Relaxed structures: amorphous SiO2/HfO2 with an oxide layer of 50% Al and 50% Tb

Each slab has the added oxide between SiO2 below and HfO2 above. Learned potentials melted, quenched and relaxed it. DFT then relaxed only its middle, for up to 12 steps.

A slab (Al4Hf24O108Si24Tb4), relaxed in r2SCAN:
164
Lattice="10.5 0 0 0 10.5 0 0 0 29" pbc="T T F"
O 7.549 8.555 5.239
O 9.002 6.321 5.42
O 10.416 8.448 5.375
O 5.518 10.246 5.583
O 6.22 2.295 5.77
Si 8.935 7.883 5.78
O 3.552 1.296 5.88
O 8.865 1.651 5.963
O 2.024 6.709 6.032
O 2.268 9.375 5.992
O 0.997 1.225 6.109
O 8.237 4.099 6.23
O 0.493 4.634 6.178
Si 5.123 1.172 6.26
Si 1.264 8.144 6.279
Si 6.49 9.203 6.317
Si 9.44 5.14 6.448
Si 2.34 0.419 6.514
Si 7.66 2.62 6.482
Si 10.136 1.412 6.933
Si 1.809 5.321 6.899
O 3.163 4.462 7.201
O 5.609 8.139 7.173
O 8.773 8.165 7.388
O 7.305 10.165 7.366
O 9.89 0.076 7.812
O 0.75 8.021 7.828
O 5.156 1.197 7.898
O 9.471 5.821 7.926
O 10.246 2.674 7.962
O 2.434 0.303 8.124
O 7.465 2.416 8.086
Si 8.641 9.618 8.09
O 1.423 5.681 8.452
O 5.323 3.706 8.598
Si 4.047 4.688 8.593
O 4.529 6.225 8.604
Si 0.167 6.698 8.624
Si 5.025 7.752 8.649
Si 6.013 2.256 8.795
O 3.753 8.69 9.065
Si 2.842 9.975 9.43
Si 10.189 2.785 9.611
O 8.39 9.438 9.651
O 6.226 7.895 9.76
O 1.246 2.683 10.028
O 3.319 4.274 9.965
O 9.719 4.256 10.095
O 10.375 6.783 10.208
O 6.057 1.884 10.327
O 1.553 9.477 10.278
O 3.587 0.547 10.402
O 9.346 1.74 10.529
Si 7.261 8.801 10.632
Si 2.232 3.593 10.9
Si 10.251 5.408 11.095
O 6.4 9.979 11.318
O 1.39 4.942 11.519
Si 6.178 1.028 11.69
O 8.127 8.075 11.791
Si 1.71 9.024 11.844
Si 3.329 1.016 11.935
O 2.715 7.787 11.933
O 2.772 2.559 12.028
Si 9.023 1.445 12.129
O 7.431 1.707 12.444
O 9.444 5.515 12.431
O 0.316 8.488 12.438
O 9.206 10.385 12.4
Al 2.498 6.193 12.546
O 4.82 1.104 12.585
O 4.007 5.353 12.562
O 2.315 10.408 12.602
Si 9.25 8.81 12.751
O 9.884 2.309 13.171
Hf 5.247 5.326 14.027
O 1.629 6.158 14.038
Tb 9.546 4.221 14.163
O 8.984 8.487 14.285
O 6.254 3.71 14.492
O 6.119 7.018 14.554
O 0.894 3.576 15.191
O 3.917 5.278 15.463
Hf 1.742 5.337 15.772
Tb 0.768 1.487 15.881
O 4.644 9.537 15.881
Al 6.702 2.966 16.01
O 8.456 3.319 15.99
O 10.038 5.709 16.021
Hf 5.967 8.131 16.142
Tb 9.771 8.075 16.184
O 0.424 9.893 16.635
O 2.666 1.387 16.881
O 7.714 8.841 16.875
O 6.208 1.495 16.973
Al 4.453 4.925 17.131
O 1.98 6.781 17.238
Hf 4.417 0.374 17.303
O 5.918 3.933 17.293
O 2.713 4.171 17.292
O 5.451 6.598 17.303
Hf 9.295 4.418 17.503
O 0.313 2.682 17.849
O 8.12 5.779 18.441
O 5.704 9.506 18.432
Hf 2.474 2.679 18.64
O 9.545 8.253 18.617
O 0.136 5.436 18.713
O 8.392 3.007 18.754
Hf 7.739 9.514 18.814
Tb 1.009 9.589 18.768
O 3.264 9.92 18.759
O 4.333 1.996 18.86
O 4.201 5.087 18.916
O 9.408 0.228 19.013
Hf 6.263 2.569 19.004
Hf 2.371 6.072 19.041
Hf 5.87 6.148 19.275
Hf 9.905 1.989 19.532
O 1.376 1.153 19.731
Hf 9.47 6.634 19.679
O 4.189 7.434 19.69
Al 4.499 9.122 19.706
O 6.966 0.81 19.817
O 1.883 4.181 19.895
O 6.543 4.336 19.943
O 1.34 7.633 19.884
O 7.186 7.786 19.871
O 0.194 2.541 21.461
O 5.441 2.538 21.471
O 0.194 6.034 21.461
O 5.443 6.035 21.471
O 0.197 9.533 21.461
O 5.446 9.535 21.469
O 2.721 2.53 21.663
O 7.968 2.534 21.666
O 2.721 6.029 21.665
O 7.97 6.032 21.667
O 2.724 9.53 21.66
O 7.971 9.533 21.662
Hf 1.611 0.779 21.945
Hf 1.608 4.28 21.948
Hf 1.611 7.779 21.946
Hf 6.858 0.782 21.955
Hf 6.856 4.284 21.956
Hf 6.859 7.783 21.954
Hf 9.446 2.533 23.049
Hf 9.447 6.031 23.05
Hf 9.447 9.531 23.047
Hf 4.192 2.529 23.055
Hf 4.193 6.029 23.055
Hf 4.194 9.529 23.052
O 0.241 0.785 23.415
O 5.489 0.783 23.426
O 0.24 4.285 23.422
O 5.487 4.284 23.429
O 0.241 7.781 23.417
O 5.489 7.782 23.426
O 3.047 0.778 23.476
O 8.302 0.782 23.476
O 3.046 4.277 23.478
O 8.299 4.282 23.479
O 3.047 7.781 23.477
O 8.301 7.784 23.477

A slab (Al4Hf24O108Si24Tb4), relaxed in r2SCAN:
164
Lattice="10.5 0 0 0 10.5 0 0 0 29" pbc="T T F"
O 6.747 2.186 5.544
O 5.884 4.93 5.458
O 7.482 9.965 5.61
O 4.007 6.961 5.743
O 6.456 7.503 5.756
O 4.28 2.982 5.907
O 2.395 1.121 6.026
O 2.08 8.963 5.951
Si 5.82 3.424 6.114
O 1.711 3.65 6.11
O 1.597 6.34 6.08
Si 5.43 6.338 6.186
Si 7.099 0.85 6.411
Si 2.645 7.499 6.432
Si 7.484 8.54 6.422
Si 2.865 2.581 6.547
O 9.919 5.189 6.53
O 8.898 7.745 6.469
Si 1.023 4.974 6.721
Si 1.762 10.338 6.781
O 0.201 0.15 7.11
O 5.765 0.5 7.31
O 8.332 1.097 7.431
Si 9.241 6.435 7.359
O 6.34 3.605 7.655
O 5.428 6.012 7.801
O 2.886 7.628 8.037
O 7.07 8.876 7.97
O 3.097 2.569 8.146
O 7.943 5.783 8.05
Si 9.657 0.679 8.241
O 2.472 10.2 8.225
O 1.308 4.886 8.323
Si 6.574 5.019 8.438
O 10.321 6.966 8.48
Si 6.027 9.979 8.561
O 10.076 2.051 9.035
Si 3.154 8.936 8.959
O 4.735 9.194 9.089
O 9.391 9.993 9.322
Si 0.527 5.825 9.406
O 6.703 0.343 9.752
Si 3.166 2.574 9.753
O 6.372 4.928 10.002
O 3.963 3.902 10.165
O 9.759 5.164 10.153
O 3.845 1.262 10.43
O 1.706 2.656 10.414
O 1.6 6.199 10.534
O 2.663 8.546 10.49
Si 0.203 2.151 10.565
O 4.256 6.45 10.651
Si 4.957 4.989 10.764
Si 9.564 9.904 10.931
Si 2.84 7.025 11.109
O 0.049 0.686 11.284
Si 6.791 0.463 11.363
O 10.275 8.635 11.539
O 10.035 3.155 11.626
Si 9.465 4.684 11.665
O 8.15 10.098 11.79
O 5.411 10.328 11.934
Si 4.054 0.765 11.992
O 7.053 1.906 11.987
O 7.996 4.551 12.24
O 5.299 4.763 12.28
O 10.231 5.741 12.654
O 2.821 10.487 12.65
O 2.692 7.094 12.763
Tb 1.346 9.056 12.906
O 4.321 2.007 12.96
Al 7.603 3.122 13.118
Si 5.17 4.758 13.858
O 8.792 2.329 14.148
Si 10.011 5.928 14.242
O 6.148 3.465 14.268
O 3.609 4.538 14.268
Al 2.774 6.078 14.271
Tb 8.654 0.232 14.415
Al 5.204 1.931 14.424
O 0.478 10.307 14.445
O 5.546 6.161 14.528
O 6.273 0.549 14.731
O 1.094 5.877 14.78
O 9.118 4.775 14.917
O 9.403 7.266 14.941
Hf 1.964 0.769 15.449
O 1.135 2.553 15.658
O 3.374 9.653 15.702
O 4.008 1.819 15.761
O 3.098 6.678 15.95
Hf 9.671 3.078 15.984
O 9.057 0.984 16.318
Hf 5.262 10.155 16.296
Hf 5.177 6.45 16.507
Al 1.475 5.958 16.647
O 6.1 8.403 16.567
Hf 8.99 6.474 16.841
O 10.45 4.98 16.966
O 7.103 5.908 17.017
O 7.962 3.279 17.148
Hf 3.58 3.301 17.228
O 1.648 0.386 17.324
O 5.084 4.52 17.266
O 0.697 7.468 17.294
O 6.443 0.872 17.483
O 2.213 4.655 17.658
Tb 2.724 8.706 17.756
Hf 8.327 1.366 18.133
O 8.384 7.907 18.114
O 10.104 2.487 18.191
O 4.529 7.342 18.226
O 4.403 10.058 18.222
Hf 7.167 4.472 18.614
O 4.082 2.339 18.779
O 9.003 5.165 18.884
Hf 6.391 7.993 18.875
O 9.553 10.482 18.971
Hf 0.796 0.977 19.095
Hf 0.49 4.468 19.082
Hf 5.395 0.958 19.245
Tb 10.267 8.194 19.253
O 7.012 2.524 19.521
O 1.188 6.229 19.642
O 1.594 9.585 19.58
O 1.556 2.767 19.695
O 6.742 6.219 19.664
O 6.759 9.798 19.669
O 0.344 0.957 21.295
O 5.595 0.955 21.297
O 0.34 4.445 21.305
O 5.591 4.444 21.299
O 0.342 7.943 21.295
O 5.593 7.945 21.293
O 2.868 0.948 21.486
O 8.118 0.951 21.493
O 2.865 4.444 21.499
O 8.116 4.448 21.502
O 2.864 7.941 21.483
O 8.116 7.949 21.49
Hf 1.749 2.695 21.785
Hf 7 2.699 21.787
Hf 1.748 6.192 21.784
Hf 7 6.197 21.782
Hf 1.753 9.695 21.772
Hf 7.003 9.699 21.78
Hf 4.334 0.944 22.876
Hf 9.588 0.949 22.88
Hf 4.336 4.442 22.882
Hf 9.584 4.447 22.888
Hf 4.333 7.942 22.872
Hf 9.584 7.948 22.877
O 5.624 6.196 23.248
O 0.376 9.699 23.239
O 5.624 9.696 23.244
O 0.376 2.694 23.259
O 3.185 2.69 23.311
O 5.624 2.696 23.256
O 8.437 2.697 23.316
O 0.375 6.199 23.256
O 3.186 6.197 23.308
O 8.435 6.203 23.31
O 3.186 9.692 23.297
O 8.437 9.698 23.308

A slab (Al4Hf24O108Si24Tb4), relaxed in r2SCAN:
164
Lattice="10.5 0 0 0 10.5 0 0 0 29" pbc="T T F"
O 0.84 8.941 5.293
O 9.098 7.178 5.536
O 5.346 7.885 5.612
O 3.725 9.862 5.557
O 6.382 10.398 5.747
O 8.989 4.465 5.798
O 1.665 0.791 5.86
O 8.192 1.866 5.953
O 2.261 3.598 6.025
O 4.191 5.452 5.989
O 6.791 5.821 6.013
Si 2.143 9.735 5.998
Si 9.937 8.491 6.072
Si 5.168 9.394 6.18
O 8.937 9.77 6.162
Si 8.383 5.905 6.282
Si 5.375 6.476 6.411
Si 7.77 0.373 6.461
Si 1.586 2.216 6.622
Si 9.028 3.075 6.65
O 0.037 2.566 6.828
Si 2.922 4.879 6.816
O 1.899 6.135 7.055
O 2.336 8.826 7.359
O 10.449 7.977 7.527
Si 1.474 7.513 7.835
O 5.347 9.317 7.809
O 8.534 5.994 7.908
O 2.355 1.893 8.009
O 5.153 6.781 8.008
O 7.542 0.557 8.057
O 8.458 3.424 8.148
O 3.437 4.273 8.247
Si 5.214 8.133 8.923
Si 8.52 4.809 9.018
Si 2.932 2.97 9.062
O 6.842 8.487 9.315
O 10.088 4.796 9.411
O 1.65 7.3 9.416
Si 7.164 10.113 9.357
O 3.842 2.052 10.005
O 6.187 2.908 10.016
O 5.872 0.312 10.056
O 1.81 3.568 10.071
O 7.575 5.052 10.26
O 4.53 8.293 10.372
O 8.382 10.062 10.485
Si 5.285 1.702 10.597
Si 0.51 4.316 10.61
Si 1.746 6.881 10.976
Si 6.713 3.973 11.104
O 3.161 6.249 11.249
O 0.744 5.679 11.452
O 10.226 3.337 11.589
O 8.991 7.545 11.611
Si 8.152 8.957 11.653
O 5.591 4.727 11.889
O 1.119 8.132 11.875
O 7.662 3.043 12.049
Si 4.995 8.572 11.964
O 6.609 8.877 12.036
O 5.279 1.721 12.215
Al 4.291 5.698 12.411
O 4.039 9.728 12.566
Si 9.115 3.162 12.713
Si 10.213 7.934 12.657
O 4.894 7.282 12.927
O 9.283 9.408 12.954
O 9.61 1.882 13.53
O 7.159 0.463 13.684
Si 5.849 1.38 13.693
O 8.887 4.424 13.732
O 3.808 5.13 13.944
Al 8.843 0.386 13.988
O 10.468 7.018 13.968
Si 3.419 10.134 14.086
O 2.033 0.427 14.164
Al 10.221 5.294 14.417
O 1.018 4.157 14.472
O 4.611 0.736 14.576
O 6.091 2.659 14.681
O 3.483 8.82 14.989
Al 2.645 4.541 15.072
O 6.903 6.622 15.144
Tb 0.939 1.926 15.344
Tb 4.556 6.987 15.255
Tb 7.156 4.476 15.427
O 9.523 0.464 15.556
O 2.976 2.922 15.76
O 2.379 6.167 15.833
O 9.587 5.695 16.045
O 5.095 4.634 16.309
O 9.443 8.313 16.294
Hf 4.814 2.3 16.388
Hf 0.765 7.211 16.379
Hf 7.664 7.378 16.813
O 5.709 7.99 17.074
O 5.138 0.588 17.324
O 0.064 3.424 17.256
O 1.33 8.819 17.331
Hf 9.796 10.107 17.318
O 0.901 0.923 17.457
O 6.723 2.882 17.457
O 7.408 5.39 17.506
Hf 9.494 5.029 18.048
O 0.799 6.045 18.032
O 7.779 9.359 17.991
O 4.191 3.03 18.321
Hf 5.463 4.682 18.296
Hf 5.599 9.477 18.436
O 9.04 1.185 18.605
O 8.88 6.926 18.698
O 3.977 5.886 18.804
Hf 0.249 2.296 18.882
O 3.729 9.817 19.136
Hf 7.465 2.314 19.243
Hf 1.755 9.409 19.224
O 10.155 9.422 19.249
O 9.097 3.607 19.393
Hf 2.198 5.752 19.501
Hf 8.424 8.512 19.715
Tb 3.898 1.526 19.805
O 6.203 0.73 19.882
O 1.337 3.965 19.89
O 6.439 8.073 19.865
O 1.528 0.831 19.962
O 6.33 3.901 19.959
O 1.551 7.581 20.022
O 2.57 2.329 21.62
O 7.818 2.34 21.611
O 2.571 5.835 21.618
O 7.821 5.826 21.611
O 2.568 9.331 21.619
O 7.816 9.328 21.61
O 0.044 2.333 21.805
O 5.292 2.333 21.806
O 0.047 5.834 21.81
O 5.295 5.832 21.804
O 0.042 9.333 21.805
O 5.29 9.333 21.807
Hf 1.161 0.583 22.101
Hf 6.407 0.583 22.094
Hf 1.164 4.083 22.102
Hf 6.415 4.082 22.097
Hf 1.163 7.584 22.103
Hf 6.41 7.583 22.093
Hf 3.829 2.331 23.201
Hf 9.076 2.332 23.195
Hf 3.832 5.831 23.2
Hf 9.076 5.83 23.197
Hf 3.826 9.331 23.202
Hf 9.074 9.331 23.194
O 2.535 0.581 23.573
O 4.978 0.582 23.626
O 7.784 0.584 23.559
O 10.225 0.582 23.623
O 2.54 4.084 23.572
O 4.982 4.082 23.624
O 7.787 4.084 23.572
O 10.229 4.08 23.625
O 2.538 7.584 23.575
O 4.98 7.581 23.623
O 7.786 7.58 23.563
O 10.226 7.584 23.627

A slab (Al4Hf24O108Si24Tb4), relaxed in r2SCAN:
164
Lattice="10.5 0 0 0 10.5 0 0 0 29" pbc="T T F"
O 9.739 0.756 5.465
O 1.187 9.284 5.594
O 9.006 8.667 5.792
O 8.738 3.546 5.891
O 8.251 6.157 5.876
Si 10.173 9.781 6.051
O 3.973 8.956 6.194
O 6.047 0.08 6.309
O 2.245 6.961 6.251
Si 9.345 2.083 6.375
O 5.645 2.652 6.401
O 3.972 4.904 6.4
O 6.487 8.022 6.463
Si 2.411 8.58 6.466
Si 8.047 7.609 6.59
Si 8.325 4.835 6.813
O 3.032 2.526 6.919
Si 5.438 9.182 6.869
O 0.265 2.458 7.041
Si 4.377 3.445 7.033
Si 6.451 1.424 7.113
O 8.058 1.578 7.236
Si 2.793 5.747 7.18
Si 1.647 2.975 7.674
O 1.712 4.614 7.651
O 6.914 4.845 7.66
O 10.213 9.863 7.672
O 9.506 5.06 7.926
O 2.159 9.079 8.002
O 8.411 7.379 8.198
O 3.34 6.514 8.492
O 5.422 9.258 8.512
O 5.941 1.275 8.646
O 4.755 3.789 8.593
O 0.404 7.352 8.595
Si 0.667 8.96 8.616
Si 9.608 6.411 8.824
Si 6.05 4.673 9.041
O 1.731 2.239 9.103
Si 5.863 10.423 9.515
O 5.586 6.076 9.669
O 7.085 3.894 10.002
Si 3.995 6.417 9.959
O 0.631 9.466 10.168
O 7.217 10.263 10.336
O 9.591 6.012 10.379
O 3.721 7.976 10.351
Si 1.456 2.572 10.686
O 4.646 10.384 10.733
O 0.68 3.968 10.959
O 3.51 5.433 11.095
O 0.637 1.325 11.315
O 2.906 2.56 11.374
Si 6.891 3.138 11.404
O 8.025 2.003 11.544
O 5.409 2.547 11.47
Si 4.401 8.83 11.476
Si 0.31 10.266 11.549
Si 10.387 5.253 11.592
Si 7.841 0.387 11.723
Al 4.159 1.405 11.681
O 5.781 8.137 11.897
O 9.25 10.151 11.923
O 0.75 6.25 12.494
O 6.738 4.282 12.56
O 9.238 4.684 12.603
Tb 4.09 4.268 12.839
O 3.529 8.948 12.774
O 6.818 0.148 12.911
O 1.09 9.705 12.879
O 7.518 6.731 13.076
O 3.99 0.889 13.267
Si 7.889 5.168 13.319
Si 6.046 7.356 13.304
Si 2.305 9.151 13.804
O 4.966 6.27 13.852
O 2.641 3.198 14.178
Al 0.713 6.577 14.22
O 2.125 7.654 14.462
O 5.941 8.495 14.495
Al 6.63 10.157 14.538
O 5.184 3.17 14.559
O 7.82 4.911 14.897
Hf 3.944 1.676 15.01
O 9.795 2.445 15.141
O 0.729 5.079 15.114
O 9.826 7.287 15.081
O 2.837 9.937 15.124
O 8.191 10.169 15.338
Hf 1.095 3.136 15.474
O 5.66 0.584 15.706
Hf 4.23 7.773 15.802
Al 9.125 1.089 15.992
Tb 5.902 4.453 16.058
O 0.003 0.005 16.267
O 2.309 1.655 16.286
Hf 9.412 8.682 16.44
Tb 9.362 5.179 16.481
O 4.44 6.027 16.62
O 5.496 8.685 17.084
Hf 1.895 10.271 17.165
O 3.066 8.411 17.264
O 8.059 1.515 17.374
O 0.525 3.712 17.371
O 4.546 3.215 17.493
O 7.57 4.247 17.524
O 0.615 8.541 17.469
Hf 6.402 0.037 17.595
O 8.768 6.935 17.625
O 7.978 9.321 17.803
O 4.091 0.239 18.229
O 1.212 0.959 18.645
Tb 4.153 5.208 18.793
Hf 7.612 2.894 18.939
Hf 4.357 8.501 18.91
O 5.634 6.844 19.034
O 6.232 1.357 19.104
Hf 4.355 2.075 19.112
Hf 0.821 2.771 19.101
O 2.274 6.261 19.079
Hf 7.646 7.809 19.107
Hf 0.992 7.704 19.234
O 2.672 3.438 19.59
O 9.452 3.461 19.627
O 6.124 9.276 19.586
O 5.835 3.761 19.688
O 9.513 8.423 19.735
O 2.43 9.012 19.658
O 0.721 2.445 21.286
O 4.246 2.446 21.288
O 7.734 2.443 21.292
O 0.736 7.695 21.284
O 4.255 7.697 21.282
O 7.745 7.694 21.287
O 0.738 4.971 21.484
O 4.243 4.972 21.485
O 7.739 4.973 21.49
O 0.736 10.223 21.477
O 4.241 10.224 21.475
O 7.739 10.224 21.484
Hf 2.488 3.864 21.769
Hf 5.991 3.859 21.778
Hf 9.485 3.858 21.775
Hf 2.49 9.114 21.762
Hf 5.992 9.11 21.765
Hf 9.487 9.109 21.768
Hf 0.733 1.196 22.869
Hf 4.238 1.195 22.87
Hf 7.735 1.196 22.877
Hf 0.742 6.448 22.87
Hf 4.246 6.45 22.869
Hf 7.744 6.45 22.876
O 2.48 2.495 23.236
O 2.497 7.748 23.233
O 5.996 7.746 23.245
O 9.492 7.745 23.247
O 5.983 0.05 23.293
O 9.488 0.05 23.295
O 2.486 0.055 23.287
O 5.985 2.493 23.254
O 9.479 2.493 23.253
O 2.492 5.308 23.293
O 5.991 5.304 23.301
O 9.494 5.303 23.299

A slab (Al4Hf24O108Si24Tb4), relaxed in r2SCAN:
164
Lattice="10.5 0 0 0 10.5 0 0 0 29" pbc="T T F"
O 8.508 2.124 5.488
O 2.84 7.321 5.538
O 8 7.351 5.498
O 0.157 7.94 5.455
O 0.565 1.267 5.642
O 5.884 2.443 5.727
O 5.411 6.386 5.703
O 2.162 9.77 5.652
O 3.276 1.653 5.858
O 7.429 4.682 5.856
O 9.048 9.944 5.853
Si 1.643 8.293 6.035
Si 9.534 1 6.12
Si 9.2 8.319 6.104
Si 7.337 3.072 6.161
Si 6.974 6.236 6.174
Si 1.981 0.748 6.267
Si 3.934 6.487 6.397
O 3.195 5.057 6.622
Si 4.66 1.943 6.677
O 4.979 0.571 7.493
O 1.437 8.235 7.632
O 9.583 1.3 7.724
O 9.196 7.953 7.707
O 7.467 2.858 7.769
O 4.41 3.12 7.766
O 7.012 6.582 7.775
O 4.149 7.168 7.839
O 1.915 0.639 7.913
Si 3.121 4.091 7.91
O 1.792 3.168 8.042
O 7.395 0.229 8.339
Si 8.22 1.629 8.527
Si 5.835 0.018 8.746
Si 8.152 7.243 8.736
Si 1.863 1.843 9.004
O 5.517 8.998 9.103
O 3.189 4.972 9.217
Si 1.607 8.286 9.223
Si 4.448 7.795 9.28
O 8.796 6.004 9.582
O 3.119 8.57 9.749
O 5.616 1.289 9.79
O 0.676 9.414 9.796
O 1.229 6.851 9.866
O 3.129 1.985 9.997
O 8.464 2.195 9.985
O 7.824 8.247 9.988
O 0.681 1.502 10.056
O 4.839 6.575 10.331
Si 3.997 5.179 10.57
O 9.078 10.465 10.626
Si 4.569 2.168 10.659
Si 0.197 0.105 10.759
O 4.819 3.797 10.886
Si 8.995 5.46 11.101
Si 8.078 9.334 11.173
O 8.024 4.193 11.345
O 0.083 5.066 11.271
Si 1.264 6.19 11.335
Si 8.459 2.666 11.498
O 6.616 10.012 11.483
O 2.783 5.429 11.66
O 4.748 1.445 12.111
O 8.57 6.375 12.335
O 0.627 10.37 12.261
Si 6.137 0.684 12.504
O 7.316 1.868 12.474
O 9.63 2.432 12.567
O 1.181 7.117 12.62
O 8.738 8.938 12.608
Al 10.381 9.657 13.661
O 6.226 7.734 13.769
Al 8.635 1.853 13.919
Hf 8.126 7.395 13.922
O 6.169 0.226 14.008
Tb 2.342 5.965 14.111
O 9.229 0.353 14.557
O 3.397 4.091 14.83
Al 5.911 9.164 14.763
O 1.292 9.833 14.784
O 8.079 3.187 14.919
O 9.769 8.352 14.863
O 0.455 5.556 15.142
O 4.283 9.226 15.281
O 7.882 5.814 15.393
Tb 5.946 4.282 15.54
O 7.389 8.915 15.734
O 3.555 1.706 15.781
O 0.98 2.778 15.848
Si 2.608 3.067 15.814
Hf 9.449 4.486 15.824
Hf 2.773 10.206 15.857
O 2.866 6.814 15.952
Al 8.986 9.682 15.961
Tb 0.654 7.228 16.755
O 5.554 5.759 17.055
O 9.466 0.411 17.279
O 5.684 3.23 17.372
O 9.275 3.204 17.443
O 2.825 3.552 17.384
Tb 7.432 7.19 17.374
O 9.358 8.476 17.395
O 2.36 8.848 17.413
O 9.535 5.71 17.49
O 2.178 0.896 17.632
O 5.728 0.531 17.695
Hf 0.289 1.864 17.747
Hf 3.82 7.109 17.709
O 5.49 8.236 17.665
Hf 4.25 1.82 17.936
O 1.82 6.196 18.325
Hf 5.799 4.531 18.967
Hf 9.435 9.655 19.044
Hf 9.027 4.421 19.074
Hf 2.417 4.55 19.113
O 7.438 5.728 19.073
Hf 5.55 9.639 19.055
O 4.133 5.695 19.194
Hf 2.176 9.92 19.16
O 3.917 0.47 19.44
O 0.386 0.623 19.38
O 0.54 3.434 19.361
O 7.514 8.88 19.418
O 3.816 8.435 19.54
O 0.511 8.534 19.546
O 4.096 3.166 19.551
O 7.48 3.241 19.577
O 2.243 4.418 21.205
O 5.74 4.425 21.202
O 9.241 4.419 21.2
O 2.244 9.667 21.204
O 5.741 9.674 21.2
O 9.238 9.67 21.201
O 2.24 1.89 21.396
O 5.74 1.897 21.395
O 9.242 1.893 21.396
O 2.24 7.139 21.398
O 5.741 7.147 21.401
O 9.241 7.142 21.391
Hf 0.492 3.006 21.686
Hf 3.99 3.01 21.686
Hf 7.491 3.011 21.683
Hf 0.491 8.256 21.683
Hf 3.989 8.259 21.688
Hf 7.491 8.261 21.684
Hf 2.24 0.42 22.788
Hf 5.74 0.424 22.785
Hf 9.239 0.421 22.786
Hf 2.24 5.67 22.79
Hf 5.74 5.673 22.789
Hf 9.24 5.672 22.783
O 0.49 1.568 23.215
O 3.99 1.57 23.212
O 7.489 1.571 23.21
O 0.49 4.377 23.157
O 3.992 4.378 23.161
O 7.491 4.379 23.157
O 0.488 6.819 23.212
O 3.988 6.819 23.216
O 7.494 6.821 23.211
O 0.489 9.626 23.155
O 3.992 9.628 23.161
O 7.491 9.629 23.159

A slab (Al4Hf24O108Si24Tb4), relaxed in r2SCAN:
164
Lattice="10.5 0 0 0 10.5 0 0 0 29" pbc="T T F"
O 2.934 7.616 5.14
O 2.021 5.082 5.293
O 2.283 10.496 5.508
O 10.009 3.853 5.659
O 4.697 5.555 5.698
Si 3.159 6.142 5.824
O 1.854 2.555 5.913
O 7.084 4.106 5.914
Si 2.674 8.983 6.022
Si 1.091 3.98 6.092
O 6.705 0.15 6.272
Si 2.622 1.268 6.492
O 4.266 1.364 6.48
Si 8.585 3.684 6.505
O 9.384 10.019 6.469
Si 6.032 5.204 6.588
O 4.204 9.258 6.599
O 8.49 2.088 6.849
O 6.965 6.523 6.841
Si 5.177 0.056 6.879
O 1.292 8.655 6.853
Si 8.154 0.487 7
O 9.471 7.399 7.072
Si 10.236 8.835 7.265
O 2.877 6.383 7.411
O 1.141 4.42 7.658
O 8.774 4.814 7.686
Si 8.352 6.4 7.704
O 2.164 1.002 8.052
O 5.543 4.683 8.062
O 5.476 10.496 8.442
Si 2.068 5.465 8.474
O 8.065 0.122 8.578
O 10.206 9.215 8.845
O 3.258 4.714 9.349
O 8.166 6.792 9.255
Si 4.879 4.872 9.513
O 1.234 6.385 9.513
Si 2.273 1.153 9.709
Si 9.091 10.094 9.654
Si 5.162 0.531 9.916
O 3.862 1.468 9.926
O 5.175 6.325 10.194
O 6.478 1.375 10.27
O 1.571 2.515 10.295
O 5.716 3.847 10.434
O 9.624 0.867 10.459
O 1.788 10.369 10.529
Si 8.41 7.454 10.695
O 8.358 9.062 10.666
Si 0.669 6.095 11.009
O 0.171 4.583 11.081
O 4.969 9.91 11.063
Si 6.509 2.681 11.188
O 9.945 7.164 11.236
O 8.081 2.854 11.559
Si 1.018 3.27 11.611
Si 5.692 6.586 11.716
O 7.296 6.911 11.708
Si 9.143 1.612 11.841
Tb 1.116 9.044 12.129
O 1.709 6.565 12.2
O 10.495 2.308 12.405
O 4.865 7.783 12.395
O 5.672 2.319 12.518
Si 4.626 9.357 12.534
O 2.055 3.873 12.679
O 5.37 5.378 12.689
O 8.647 0.49 12.824
O 3.064 9.53 13.077
Al 2.159 5.375 13.546
O 5.372 9.973 13.84
O 0.086 9.078 13.988
Si 5.814 2.289 14.094
Al 5.213 5.358 14.397
O 4.289 1.88 14.601
O 3.526 4.767 14.649
O 6.124 3.843 14.668
O 7.139 1.681 14.76
Tb 8.573 10.309 14.835
O 1.267 6.068 14.935
Hf 3.695 10.257 15.063
O 9.73 4.117 15.171
O 1.754 0.316 15.446
Al 3.405 3.162 15.441
O 5.765 6.518 15.491
O 1.654 2.859 15.678
Hf 7.937 3.524 15.668
Tb 0.814 8.175 15.794
O 9.798 1.394 15.918
O 3.108 8.676 16.128
Si 0.915 1.445 16.21
Hf 0.674 4.707 16.337
O 9.212 8.663 16.326
O 7.858 5.249 16.745
O 4.49 0.226 16.847
O 4.353 3.162 16.911
Al 6.531 6.484 17.02
O 7.367 0.124 17.084
O 7.243 2.728 17.315
O 0.252 6.376 17.627
O 0.973 1.304 17.846
O 3.097 6.563 17.843
O 5.768 8.181 17.799
O 9.949 3.7 17.891
O 1.977 4.098 17.879
Hf 5.685 1.535 17.976
Hf 3.934 8.988 18.004
Hf 8.161 9.079 17.973
Tb 8.968 1.614 18.17
Hf 4.019 4.598 18.303
O 5.662 5.7 18.363
O 7.831 7.049 18.399
Hf 9.009 5.382 18.541
O 1.767 8.921 18.815
O 9.682 10.028 18.822
Hf 1.808 6.795 19.24
O 4.791 0.025 19.309
O 5.1 3.102 19.339
O 7.133 1.262 19.469
Hf 1.092 3.433 19.584
Hf 0.942 0.127 19.681
Hf 6.089 7.307 19.762
O 2.817 5.043 19.936
O 3.842 7.934 19.932
O 7.342 9.08 19.89
O 2.337 1.759 19.983
O 0.053 5.268 20.02
O 10.155 1.887 20.116
O 7.991 4.516 20.065
Hf 6.26 0.018 20.841
Hf 6.26 3.744 20.948
O 5.323 5.719 20.964
O 7.699 6.937 21.221
O 5.689 8.45 21.488
O 2.162 10.258 21.487
O 1.797 3.614 21.612
O 2.015 6.874 21.627
O 10.172 10.233 21.61
Hf 3.373 1.622 21.749
O 7.043 2.168 21.803
Hf 8.979 1.479 21.901
O 4.421 3.44 21.901
Hf 3.316 5.235 21.926
Hf 9.012 5.302 21.866
O 10.058 7.092 21.864
Hf 3.604 8.659 21.935
O 9.667 3.398 22.106
O 4.6 0.083 22.173
Hf 8.675 8.601 22.272
O 7.672 10.395 22.27
O 7.103 4.814 22.646
Hf 6.229 6.678 22.725
O 4.234 6.825 22.987
Hf 0.98 10.332 23.2
Hf 0.804 3.447 23.306
Hf 0.918 6.985 23.325
O 2.192 1.663 23.412
O 10.188 1.482 23.594
O 2.185 5.089 23.635
O 10.208 5.272 23.647
O 2.273 8.71 23.566
O 7.505 7.805 23.677
O 10.246 8.742 23.75
